Relaxed structures from a DFT study of Al on N's site in a stack of monoclinic HfO2(010) between TiN(001) electrodes with 3.7 more O per nm²

They can include metastable forms and reference structures, such as a clean host or a free molecule. Learned potentials proposed many of the starting structures, and made any amorphous part.

A periodic cell (AlHf56N59O120Ti60), relaxed in r2SCAN:
296
Lattice="10.59 0 0 3.6134 10.0883 0 -0.6001 1.0899 30.2853" pbc="T T T"
Ti 6.789 0.816 0.023
Ti 3.334 5.885 0.003
N 4.704 1.201 0.103
N 11.169 2.061 0.134
N 7.06 2.881 0.123
N 2.968 3.736 0.096
N 11.827 6.199 0.104
N 7.687 7.086 0.125
N 3.559 7.949 0.096
N 10.044 8.736 0.147
N 5.96 9.645 0.096
N 9.428 4.536 0.156
N 5.337 5.427 0.19
N 2.642 1.627 2.147
N 3.886 10.035 2.137
Ti 8.808 0.35 2.165
N 6.759 0.777 2.152
Ti 4.712 1.189 2.193
Ti 11.174 2.051 2.176
N 9.12 2.451 2.16
Ti 7.064 2.89 2.202
N 5.012 3.296 2.151
Ti 2.948 3.728 2.201
N 11.496 4.138 2.159
Ti 9.433 4.546 2.227
N 7.377 4.983 2.193
Ti 5.342 5.409 2.227
N 3.274 5.831 2.159
Ti 11.796 6.228 2.206
N 9.745 6.649 2.16
Ti 7.693 7.086 2.217
N 5.636 7.526 2.154
Ti 3.58 7.942 2.196
N 12.105 8.336 2.156
Ti 10.049 8.747 2.192
N 8.007 9.185 2.187
Ti 5.949 9.623 2.189
N 8.814 0.354 4.3
Ti 6.76 0.773 4.292
N 4.702 1.195 4.312
Ti 2.647 1.617 4.305
N 0.592 2.037 4.301
Ti 9.121 2.448 4.329
N 7.066 2.873 4.318
Ti 5.013 3.285 4.298
N 2.963 3.72 4.29
Ti 11.498 4.134 4.329
N 9.436 4.557 4.324
Ti 7.376 4.964 4.349
N 5.323 5.408 4.298
Ti 3.274 5.84 4.306
N 11.809 6.242 4.295
Ti 9.75 6.664 4.307
N 7.692 7.087 4.309
Ti 5.636 7.526 4.307
N 3.582 7.938 4.299
Ti 12.115 8.352 4.318
N 10.06 8.765 4.313
N 5.949 9.612 4.298
Ti 3.889 10.034 4.286
Ti 8.011 9.194 4.355
Ti 8.822 0.369 6.412
Ti 4.7 1.199 6.417
N 2.654 1.621 6.441
Ti 0.593 2.035 6.438
Ti 7.063 2.855 6.449
N 5.009 3.291 6.443
Ti 2.966 3.717 6.367
Ti 9.431 4.538 6.357
Ti 5.324 5.394 6.363
N 3.274 5.841 6.432
Ti 11.814 6.24 6.389
N 9.75 6.652 6.431
Ti 7.682 7.073 6.409
N 5.641 7.51 6.441
Ti 3.598 7.966 6.397
N 12.127 8.351 6.446
Ti 10.068 8.767 6.438
Ti 5.958 9.621 6.402
N 3.897 10.04 6.449
N 6.759 0.77 6.462
N 9.122 2.459 6.469
N 11.494 4.143 6.455
N 7.381 4.962 6.47
N 8.012 9.183 6.467
N 11.792 6.249 8.45
N 8.833 0.375 8.514
N 4.706 1.167 8.538
Ti 9.13 2.334 8.537
N 2.938 3.751 8.498
Ti 11.627 4.159 8.515
Ti 7.222 4.992 8.516
N 5.321 5.409 8.471
Ti 3.302 5.866 8.547
Ti 9.797 6.731 8.476
N 7.688 7.036 8.537
Ti 5.646 7.531 8.537
Ti 8.003 9.165 8.537
N 5.96 9.609 8.517
Ti 6.734 0.739 8.621
Ti 2.647 1.604 8.566
N 0.585 2.073 8.622
N 7.069 2.858 8.626
O 9.442 4.521 8.611
N 3.618 7.98 8.554
Ti 12.16 8.37 8.558
Ti 3.924 10.037 8.615
Ti 4.946 3.296 8.674
N 10.08 8.713 8.67
O 3.212 6.213 10.443
O 9.637 6.426 10.431
O 2.557 1.6 10.549
O 4.907 3.405 10.485
O 11.318 4.254 10.55
O 7.559 4.868 10.548
O 6.987 0.681 10.624
O 5.752 7.467 10.558
O 3.751 10.091 10.624
Al 9.412 4.533 10.735
O 12.166 8.498 10.654
O 8.151 8.865 10.718
Hf 10.168 8.344 11.222
Hf 7.553 6.788 11.301
Hf 3.978 8.044 11.344
Hf 0.854 2.353 11.377
Hf 6.481 2.72 11.389
Hf 12.438 10.464 11.671
Hf 7.118 10.446 11.891
Hf 2.51 5.27 12.029
O 5.132 1.467 12.398
O 9.133 4.362 12.589
O 10.261 1.488 12.733
O 9.27 7.096 12.658
O 5.538 9.156 12.693
O 3.974 6.592 12.797
O 1.142 3.931 12.946
O 2.921 9.078 12.945
O 10.931 9.271 12.876
O 7.706 1.701 12.955
O 6.391 3.971 12.973
O 11.955 6.594 12.999
O 2.293 1.566 13.083
O 3.717 4.103 13.082
O 6.739 6.611 13.101
O 8.101 9.366 13.288
Hf 10.303 5.58 13.746
Hf 5.193 5.374 13.946
Hf 4.388 10.386 13.989
Hf 9.666 10.524 14.022
Hf 7.875 3.294 14.296
Hf 12.268 8.199 14.428
Hf 2.506 3.168 14.493
Hf 6.975 8.158 14.476
O 6.217 2.134 15.096
O 10.579 7.163 15.091
O 0.888 2.011 15.185
O 5.297 7.097 15.164
O 9.285 4.575 15.3
O 1.338 4.532 15.549
O 4 4.532 15.535
O 6.651 4.584 15.511
O 3.138 9.551 15.462
O 5.807 9.575 15.486
O 11.121 9.619 15.48
O 8.521 9.629 15.627
O 3.561 2.032 15.815
O 8.793 2.122 15.784
O 2.627 7.101 15.832
O 7.967 7.132 15.858
Hf 10.489 3.179 16.51
Hf 5.23 3.156 16.567
Hf 4.345 8.174 16.584
Hf 9.687 8.213 16.59
Hf 2.596 5.398 17.02
Hf 7.892 5.428 17.015
Hf 7.093 10.455 17.019
Hf 12.367 10.52 16.988
O 5.165 1.456 17.726
O 10.451 1.466 17.682
O 4.297 6.489 17.728
O 9.619 6.472 17.688
O 5.634 9.079 18.03
O 10.941 9.106 18.035
O 1.167 4.035 18.059
O 3.824 4.023 18.134
O 6.471 4.045 18.05
O 9.109 4.038 18.074
O 2.978 9.098 18.109
O 8.29 9.069 18.163
O 2.522 1.443 18.474
O 7.817 1.461 18.464
O 6.969 6.488 18.465
O 12.264 6.491 18.475
Hf 4.412 10.479 19.144
Hf 5.248 5.418 19.173
Hf 10.551 5.424 19.161
Hf 9.716 10.473 19.178
Hf 2.547 3.161 19.605
Hf 7.853 3.172 19.605
Hf 7.01 8.209 19.612
Hf 12.308 8.211 19.603
O 0.828 2.098 20.29
O 6.137 2.114 20.292
O 5.294 7.136 20.3
O 10.581 7.154 20.282
O 3.981 4.558 20.649
O 9.281 4.551 20.631
O 3.153 9.595 20.634
O 1.33 4.546 20.736
O 6.633 4.555 20.729
O 5.788 9.591 20.706
O 8.439 9.606 20.652
O 11.091 9.599 20.718
O 3.471 2.111 21.076
O 8.799 2.107 21.058
O 2.648 7.14 21.065
O 7.949 7.145 21.063
Hf 5.195 3.173 21.765
Hf 10.5 3.162 21.766
Hf 4.354 8.204 21.752
Hf 9.659 8.21 21.766
Hf 2.599 5.418 22.213
Hf 7.901 5.45 22.214
Hf 7.05 10.468 22.189
Hf 12.367 10.483 22.199
O -0.119 1.465 22.938
O 5.144 1.461 22.875
O 4.303 6.494 22.935
O 9.607 6.51 22.935
O 5.616 9.063 23.24
O 1.182 4.013 23.28
O 3.816 4.019 23.293
O 6.468 4.059 23.275
O 9.135 4.069 23.311
O 2.977 9.09 23.282
O 8.266 9.086 23.25
O 10.941 9.078 23.251
O 7.819 1.495 23.601
O 1.624 6.507 23.607
O 6.947 6.506 23.648
O 2.501 1.406 23.694
Hf 9.734 10.486 24.306
Hf 5.26 5.428 24.356
Hf 10.582 5.42 24.37
Hf 4.404 10.402 24.37
Hf 2.605 3.102 24.814
Hf 7.89 3.197 24.792
Hf 7.071 8.245 24.815
Hf 12.333 8.207 24.807
O 6.198 2.089 25.456
O 5.448 7.022 25.628
O 10.719 7.148 25.621
O 8.546 9.549 25.716
O 1.002 1.838 25.82
O 3.992 4.47 25.776
O 3.208 9.355 25.802
O 1.35 4.361 25.896
O 9.37 4.572 25.86
O 5.774 9.532 25.865
O 11.153 9.751 25.873
O 2.736 6.827 26.01
O 8.172 7.111 26.05
O 8.928 2.115 26.125
O 6.703 4.472 26.079
O 3.591 2.041 26.331
Hf 9.753 8.398 26.84
Hf 5.228 3.111 26.938
Hf 4.232 8.001 26.851
Hf 10.515 3.17 27.197
Hf 8.122 5.58 27.338
Hf 2.563 5.253 27.389
Hf 5.889 10.89 27.431
Hf 8.09 0.997 27.579
O 6.39 1.981 28.219
O 11.223 5.057 28.242
O 10.033 1.257 28.261
O 1.746 2.64 28.276
O 8.76 3.782 28.306
O 4.184 4.29 28.323
O 11.148 9.276 28.323
O 6.553 6.022 28.41
O 3.106 6.95 28.387
O 9.128 7.24 28.377
O 5.047 9.061 28.351
O 7.516 10.327 28.374
Ti 10.983 5.249 30.142
Ti 6.668 6.088 30.21
Ti 7.492 10.27 30.178
Ti 3.206 11.11 30.246
N 8.188 1.421 30.276
Ti 2.014 2.675 30.27
Ti 8.547 3.637 30.26
Ti 4.381 4.345 30.275
Ti 9.108 7.649 30.276
Ti 5.069 8.688 30.255
Ti 11.456 9.334 30.276
